Relaxed structures: I4/mcm CuAl2(101) on Fm-3m RbF(100)

4 cells of CuAl2(101) on 6 of RbF(100), with [10-1] along [011]; the film is strained by +3.0% and −1.1% in the plane and −1.1% along its normal. The learned potential PET-MAD placed the film on the substrate, for up to three pairs of terminations. DFT then relaxed up to 6 Å on each side of the interface, with the rest of the substrate held and the rest of the film rigid, and the same atoms of each slab alone.

The interface (56 Al, 28 Cu, 42 F and 42 Rb atoms), relaxed in r2SCAN+rVV10:
168
Lattice="7.9028 0 0 0 11.8542 0 0 0 44.8" pbc="T T F"
Rb 0 0.001 6.732
Rb 3.951 0.001 6.732
Rb 0 3.952 6.732
Rb 3.951 3.952 6.732
Rb 0 7.904 6.732
Rb 3.951 7.904 6.732
F 1.975 1.975 6.785
F 5.927 1.975 6.785
F 1.975 5.927 6.785
F 5.927 5.927 6.785
F 1.975 9.878 6.785
F 5.927 9.878 6.785
F 0.001 0.005 9.506
F 3.952 0.005 9.506
Rb 1.985 1.984 9.537
Rb 5.937 1.984 9.537
F 0.001 3.956 9.506
F 3.952 3.956 9.506
Rb 1.985 5.936 9.537
Rb 5.937 5.936 9.537
F 0.001 7.907 9.506
F 3.952 7.907 9.506
Rb 1.985 9.887 9.537
Rb 5.937 9.887 9.537
Rb 0 0 12.332
Rb 3.951 0 12.332
F 1.976 1.976 12.332
F 5.927 1.976 12.332
Rb 0 3.951 12.332
Rb 3.951 3.951 12.332
F 1.976 5.927 12.332
F 5.927 5.927 12.332
Rb 0 7.903 12.332
Rb 3.951 7.903 12.332
F 1.976 9.879 12.332
F 5.927 9.879 12.332
F 0 0 15.126
F 3.951 0 15.126
Rb 1.976 1.976 15.126
Rb 5.927 1.976 15.126
F 0 3.951 15.126
F 3.951 3.951 15.126
Rb 1.976 5.927 15.126
Rb 5.927 5.927 15.126
F 0 7.903 15.126
F 3.951 7.903 15.126
Rb 1.976 9.879 15.126
Rb 5.927 9.879 15.126
Rb 0 0 17.92
Rb 3.951 0 17.92
F 1.976 1.976 17.92
F 5.927 1.976 17.92
Rb 0 3.951 17.92
Rb 3.951 3.951 17.92
F 1.976 5.927 17.92
F 5.927 5.927 17.92
Rb 0 7.903 17.92
Rb 3.951 7.903 17.92
F 1.976 9.879 17.92
F 5.927 9.879 17.92
F 3.807 0.017 20.744
Rb 5.926 1.922 20.669
Rb 1.943 2.033 20.712
F 3.966 3.95 20.703
F 7.854 3.953 20.738
Rb 1.955 5.916 20.665
Rb 5.918 5.925 20.678
F 3.956 7.864 20.732
F 7.858 7.906 20.683
Rb 1.982 9.81 20.749
Rb 5.876 9.911 20.663
F 0.099 11.828 20.793
F 5.907 2.008 23.24
F 1.921 5.896 23.239
F 5.745 9.778 23.229
Rb 7.793 7.817 23.549
Rb 4.092 4.115 23.596
Rb 3.95 0.08 23.711
Rb 7.616 11.677 23.752
Rb 7.865 3.946 23.899
Rb 3.873 7.833 23.914
F 1.782 9.623 24.439
F 6.014 5.97 24.652
F 2.264 2.556 24.808
Al 1.786 9.463 26.296
Al 2.202 3.101 26.526
Al 5.968 6.262 26.468
Al 5.888 0.359 26.705
Cu 7.793 7.918 26.833
Cu 3.808 10.837 26.847
Cu 7.712 1.97 26.887
Cu 3.793 4.942 26.875
Al 1.513 5.963 27.105
Al 5.396 3.013 27.209
Al 5.489 8.953 27.155
Al 1.461 0.06 27.265
Al 7.845 4.044 28.262
Al 3.888 6.993 28.284
Al 7.818 9.936 28.339
Al 3.849 1.039 28.362
Cu 1.523 7.955 28.645
Cu 1.495 2.04 28.679
Cu 5.47 5.001 28.664
Cu 5.436 10.885 28.744
Al 7.055 6.966 28.993
Al 3.071 9.909 28.991
Al 7.033 1.041 29.095
Al 3.088 4.027 29.062
Al 1.475 5.903 30.146
Al 5.441 2.943 30.182
Al 5.442 8.824 30.156
Al 1.496 11.807 30.171
Cu 3.054 1.964 30.542
Cu 7.016 4.936 30.523
Cu 3.059 7.882 30.522
Cu 7.014 10.832 30.558
Al 0.654 2.926 30.861
Al 4.627 5.887 30.858
Al 0.681 8.834 30.863
Al 4.608 11.804 30.901
Al 7.003 1.033 32.035
Al 3.052 3.997 32.035
Al 7.003 6.96 32.035
Al 3.052 9.924 32.035
Cu 4.614 1.98 32.383
Cu 0.662 4.943 32.383
Cu 4.614 7.907 32.383
Cu 0.662 10.87 32.383
Al 2.221 1.039 32.734
Al 6.173 4.003 32.734
Al 2.221 6.966 32.734
Al 6.173 9.93 32.734
Al 0.65 2.919 33.877
Al 4.601 5.882 33.877
Al 0.65 8.846 33.877
Al 4.601 11.81 33.877
Cu 6.177 1.957 34.214
Cu 2.226 4.92 34.214
Cu 6.177 7.884 34.214
Cu 2.226 10.847 34.214
Al 3.788 2.91 34.579
Al 7.739 5.874 34.579
Al 3.788 8.837 34.579
Al 7.739 11.801 34.579
Al 2.187 1.01 35.705
Al 6.139 3.974 35.705
Al 2.187 6.938 35.705
Al 6.139 9.901 35.705
Cu 7.76 1.996 36.062
Cu 3.808 4.959 36.062
Cu 7.76 7.923 36.062
Cu 3.808 10.886 36.062
Al 5.429 1.018 36.437
Al 1.478 3.981 36.437
Al 5.429 6.945 36.437
Al 1.478 9.909 36.437
Al 7.801 0.019 37.584
Al 3.85 2.983 37.584
Al 7.801 5.946 37.584
Al 3.85 8.91 37.584
Cu 1.514 1.942 37.966
Cu 5.465 4.906 37.966
Cu 1.514 7.869 37.966
Cu 5.465 10.833 37.966
Al 3.359 0.34 38.156
Al 7.31 3.304 38.156
Al 3.359 6.267 38.156
Al 7.31 9.231 38.156

The strained slab of I4/mcm CuAl2(101) alone (56 Al and 28 Cu atoms), relaxed in r2SCAN+rVV10:
84
Lattice="7.9028 0 0 0 11.8542 0 0 0 25.6" pbc="T T F"
Al 5.902 0.352 6.958
Al 1.951 3.315 6.958
Al 5.902 6.279 6.958
Al 1.951 9.242 6.958
Cu 7.752 1.98 7.217
Cu 3.8 4.943 7.217
Cu 7.752 7.907 7.217
Cu 3.8 10.87 7.217
Al 1.473 0.055 7.59
Al 5.425 3.019 7.59
Al 1.473 5.982 7.59
Al 5.425 8.946 7.59
Al 3.857 1.059 8.732
Al 7.808 4.023 8.732
Al 3.857 6.986 8.732
Al 7.808 9.95 8.732
Cu 1.497 2.026 9.117
Cu 5.448 4.989 9.117
Cu 1.497 7.953 9.117
Cu 5.448 10.917 9.117
Al 7.051 1.035 9.422
Al 3.099 3.999 9.422
Al 7.051 6.963 9.422
Al 3.099 9.926 9.422
Al 5.456 2.938 10.581
Al 1.505 5.901 10.581
Al 5.456 8.865 10.581
Al 1.505 11.828 10.581
Cu 3.078 1.979 10.959
Cu 7.029 4.943 10.959
Cu 3.078 7.906 10.959
Cu 7.029 10.87 10.959
Al 0.686 2.938 11.295
Al 4.638 5.902 11.295
Al 0.686 8.865 11.295
Al 4.638 11.829 11.295
Al 7.024 1.058 12.453
Al 3.072 4.021 12.453
Al 7.024 6.985 12.453
Al 3.072 9.948 12.453
Cu 4.634 2.005 12.801
Cu 0.683 4.968 12.801
Cu 4.634 7.932 12.801
Cu 0.683 10.895 12.801
Al 2.242 1.064 13.152
Al 6.193 4.027 13.152
Al 2.242 6.991 13.152
Al 6.193 9.954 13.152
Al 0.671 2.944 14.295
Al 4.622 5.907 14.295
Al 0.671 8.871 14.295
Al 4.622 11.834 14.295
Cu 6.198 1.981 14.632
Cu 2.246 4.945 14.632
Cu 6.198 7.908 14.632
Cu 2.246 10.872 14.632
Al 3.808 2.935 14.998
Al 7.76 5.899 14.998
Al 3.808 8.862 14.998
Al 7.76 11.826 14.998
Al 2.208 1.035 16.123
Al 6.159 3.999 16.123
Al 2.208 6.962 16.123
Al 6.159 9.926 16.123
Cu 7.78 2.02 16.48
Cu 3.829 4.984 16.48
Cu 7.78 7.947 16.48
Cu 3.829 10.911 16.48
Al 5.45 1.043 16.855
Al 1.498 4.006 16.855
Al 5.45 6.97 16.855
Al 1.498 9.933 16.855
Al 7.822 0.044 18.003
Al 3.87 3.007 18.003
Al 7.822 5.971 18.003
Al 3.87 8.934 18.003
Cu 1.535 1.967 18.384
Cu 5.486 4.93 18.384
Cu 1.535 7.894 18.384
Cu 5.486 10.857 18.384
Al 3.379 0.365 18.574
Al 7.331 3.329 18.574
Al 3.379 6.292 18.574
Al 7.331 9.256 18.574
